Relaxed structures: Fm-3m SrO(100) on P42/nmc HfO2(001)

5 cells of SrO(100) on 5 of HfO2(001), with [03-1] along [120]; the film is strained by −2.1% and −2.1% in the plane and +1.3% along its normal. The learned potential PET-MAD placed the film on the substrate, for up to three pairs of terminations. DFT then relaxed up to 6 Å on each side of the interface, with the rest of the substrate held and the rest of the film rigid, and the same atoms of each slab alone.

The interface (35 Hf, 105 O and 35 Sr atoms), relaxed in r2SCAN+rVV10:
175
Lattice="3.5642 7.1284 0 -7.1284 3.5642 0 0 0 50.4" pbc="T T F"
O -5.373 3.572 7.253
O -1.809 3.572 7.253
O 1.755 3.572 7.253
O -1.809 7.136 7.253
O 1.755 7.136 7.253
Hf -1.805 1.789 8.197
Hf -5.369 5.354 8.197
Hf -1.805 5.354 8.197
Hf 1.76 5.354 8.197
Hf -1.805 8.918 8.197
O -0.022 1.791 9.131
O -3.586 5.355 9.131
O -0.022 5.355 9.131
O -3.586 8.92 9.131
O -0.022 8.92 9.131
O -5.367 3.571 9.862
O -1.803 3.571 9.862
O 1.761 3.571 9.862
O -1.803 7.135 9.862
O 1.761 7.135 9.862
Hf -3.588 3.565 10.835
Hf -0.024 3.565 10.835
Hf -3.588 7.129 10.835
Hf -0.024 7.129 10.835
Hf 3.541 7.129 10.835
O -0.004 1.783 11.834
O -3.569 5.347 11.834
O -0.004 5.347 11.834
O -3.569 8.911 11.834
O -0.004 8.911 11.834
O -5.345 3.564 12.432
O -1.78 3.564 12.432
O -5.345 7.129 12.432
O -1.78 7.129 12.432
O 1.784 7.129 12.432
Hf -1.782 1.782 13.445
Hf -5.346 5.346 13.445
Hf -1.782 5.346 13.445
Hf 1.782 5.346 13.445
Hf -1.782 8.911 13.445
O -3.564 1.782 14.484
O 0 1.782 14.484
O -3.564 5.346 14.484
O 0 5.346 14.484
O -3.564 8.911 14.484
O -5.346 3.564 14.983
O -1.782 3.564 14.983
O 1.782 3.564 14.983
O -1.782 7.128 14.983
O 1.782 7.128 14.983
Hf 0 0 16.022
Hf -3.564 3.564 16.022
Hf 0 3.564 16.022
Hf -3.564 7.128 16.022
Hf 0 7.128 16.022
O -3.564 1.782 17.06
O 0 1.782 17.06
O -3.564 5.346 17.06
O 0 5.346 17.06
O -3.564 8.911 17.06
O -5.346 3.564 17.559
O -1.782 3.564 17.559
O 1.782 3.564 17.559
O -1.782 7.128 17.559
O 1.782 7.128 17.559
Hf -1.782 1.782 18.598
Hf -5.346 5.346 18.598
Hf -1.782 5.346 18.598
Hf 1.782 5.346 18.598
Hf -1.782 8.911 18.598
O -3.564 1.783 19.62
O -0.003 1.799 19.61
O -0.007 5.347 19.602
O -3.559 5.364 19.611
O -3.558 8.946 19.601
O 1.784 7.133 20.141
O -5.356 3.588 20.163
O 1.793 3.589 20.153
O -1.809 3.604 20.309
O -1.784 7.12 20.294
Hf -0.009 0.026 21.194
Hf -3.631 3.605 21.227
Hf 0.044 3.653 21.186
Hf -3.596 7.059 21.226
Hf 0.059 7.13 21.186
O 0.072 5.393 22.147
O -0.171 1.874 22.157
O -3.845 5.33 22.154
O -3.56 8.871 22.152
O -0.099 8.917 22.225
O -5.523 3.57 22.799
O 1.688 3.585 22.822
O 1.763 7.17 22.764
O -1.96 3.718 23.341
O -1.948 6.991 23.286
Hf -5.61 5.355 23.732
Hf 1.824 5.387 23.709
Hf -1.961 1.799 23.809
Hf -1.854 8.908 23.782
Hf -1.898 5.37 24.54
O -0.236 1.611 24.796
O 0.247 5.337 24.826
O -4.03 5.423 24.846
O -3.563 9.134 24.785
O -0.133 8.878 24.863
O -1.875 5.379 26.505
Sr -0.058 0.043 27.194
Sr 0.728 5.031 27.347
Sr -2.203 2.793 27.406
Sr -4.398 5.749 27.364
Sr -1.458 7.993 27.381
O 0.298 2.587 27.595
O -4.711 3.257 27.565
O 1.038 7.521 27.559
O -3.97 8.2 27.599
O -2.193 2.943 29.94
O -1.473 7.84 29.944
Sr 0.317 2.526 30.012
Sr -4.718 3.257 30.015
O 0.605 5.05 30.008
O -4.276 5.733 30.016
Sr 1.046 7.523 30.014
Sr -3.982 8.259 30.01
O -0.054 0.047 30.075
Sr -1.835 5.394 30.147
Sr -0.051 0.047 32.631
O 0.305 2.542 32.631
Sr -2.19 2.899 32.631
O -4.685 3.255 32.631
Sr 0.662 5.037 32.631
O -1.833 5.394 32.631
Sr -4.328 5.75 32.631
O 1.018 7.532 32.631
Sr -1.477 7.889 32.631
O -3.972 8.245 32.631
O -0.051 0.047 35.24
Sr 0.305 2.542 35.24
O -2.19 2.899 35.24
Sr -4.685 3.255 35.24
O 0.662 5.037 35.24
Sr -1.833 5.394 35.24
O -4.328 5.75 35.24
Sr 1.018 7.532 35.24
O -1.477 7.889 35.24
Sr -3.972 8.245 35.24
Sr -0.051 0.047 37.849
O 0.305 2.542 37.849
Sr -2.19 2.899 37.849
O -4.685 3.255 37.849
Sr 0.662 5.037 37.849
O -1.833 5.394 37.849
Sr -4.328 5.75 37.849
O 1.018 7.532 37.849
Sr -1.477 7.889 37.849
O -3.972 8.245 37.849
O -0.053 0.046 40.452
Sr 0.305 2.542 40.457
O -2.191 2.898 40.452
Sr -4.685 3.254 40.457
O 0.66 5.036 40.452
Sr -1.834 5.393 40.457
O -4.33 5.749 40.452
Sr 1.018 7.531 40.457
O -1.478 7.888 40.452
Sr -3.972 8.244 40.457
Sr -0.052 0.044 43.044
O 0.304 2.536 42.963
Sr -2.191 2.895 43.044
O -4.686 3.249 42.963
Sr 0.661 5.034 43.044
O -1.835 5.388 42.963
Sr -4.329 5.747 43.044
O 1.017 7.526 42.963
Sr -1.478 7.885 43.044
O -3.973 8.239 42.963

The strained slab of Fm-3m SrO(100) alone (35 O and 35 Sr atoms), relaxed in r2SCAN+rVV10:
70
Lattice="3.5642 7.1284 0 -7.1284 3.5642 0 0 0 28.8" pbc="T T F"
Sr -0.007 0.077 6.616
Sr -2.145 2.929 6.616
Sr 0.706 5.067 6.616
Sr -4.284 5.78 6.616
Sr -1.432 7.919 6.616
O 0.35 2.572 6.68
O -4.64 3.285 6.68
O -1.789 5.423 6.68
O 1.063 7.562 6.68
O -3.927 8.274 6.68
O -0.007 0.078 9.167
Sr 0.35 2.573 9.194
O -2.145 2.93 9.167
Sr -4.64 3.286 9.194
O 0.706 5.068 9.167
Sr -1.789 5.425 9.194
O -4.284 5.781 9.167
Sr 1.063 7.563 9.194
O -1.432 7.92 9.167
Sr -3.927 8.276 9.194
Sr -0.006 0.08 11.791
O 0.351 2.575 11.791
Sr -2.144 2.931 11.791
O -4.639 3.287 11.791
Sr 0.707 5.069 11.791
O -1.788 5.426 11.791
Sr -4.283 5.782 11.791
O 1.063 7.564 11.791
Sr -1.431 7.921 11.791
O -3.926 8.277 11.791
O -0.006 0.08 14.4
Sr 0.351 2.575 14.4
O -2.144 2.931 14.4
Sr -4.639 3.287 14.4
O 0.707 5.069 14.4
Sr -1.788 5.426 14.4
O -4.283 5.782 14.4
Sr 1.063 7.564 14.4
O -1.431 7.921 14.4
Sr -3.926 8.277 14.4
Sr -0.006 0.08 17.009
O 0.351 2.575 17.009
Sr -2.144 2.931 17.009
O -4.639 3.287 17.009
Sr 0.707 5.069 17.009
O -1.788 5.426 17.009
Sr -4.283 5.782 17.009
O 1.063 7.564 17.009
Sr -1.431 7.921 17.009
O -3.926 8.277 17.009
O -0.007 0.079 19.612
Sr 0.35 2.574 19.617
O -2.146 2.93 19.612
Sr -4.64 3.287 19.617
O 0.706 5.069 19.612
Sr -1.788 5.425 19.617
O -4.284 5.781 19.612
Sr 1.063 7.564 19.617
O -1.433 7.92 19.612
Sr -3.927 8.277 19.617
O 0.349 2.568 22.122
O -4.641 3.281 22.122
O -1.789 5.42 22.122
O 1.062 7.558 22.122
O -3.928 8.271 22.122
Sr -0.007 0.076 22.204
Sr -2.145 2.928 22.204
Sr 0.706 5.066 22.204
Sr -4.284 5.779 22.204
Sr -1.433 7.918 22.204
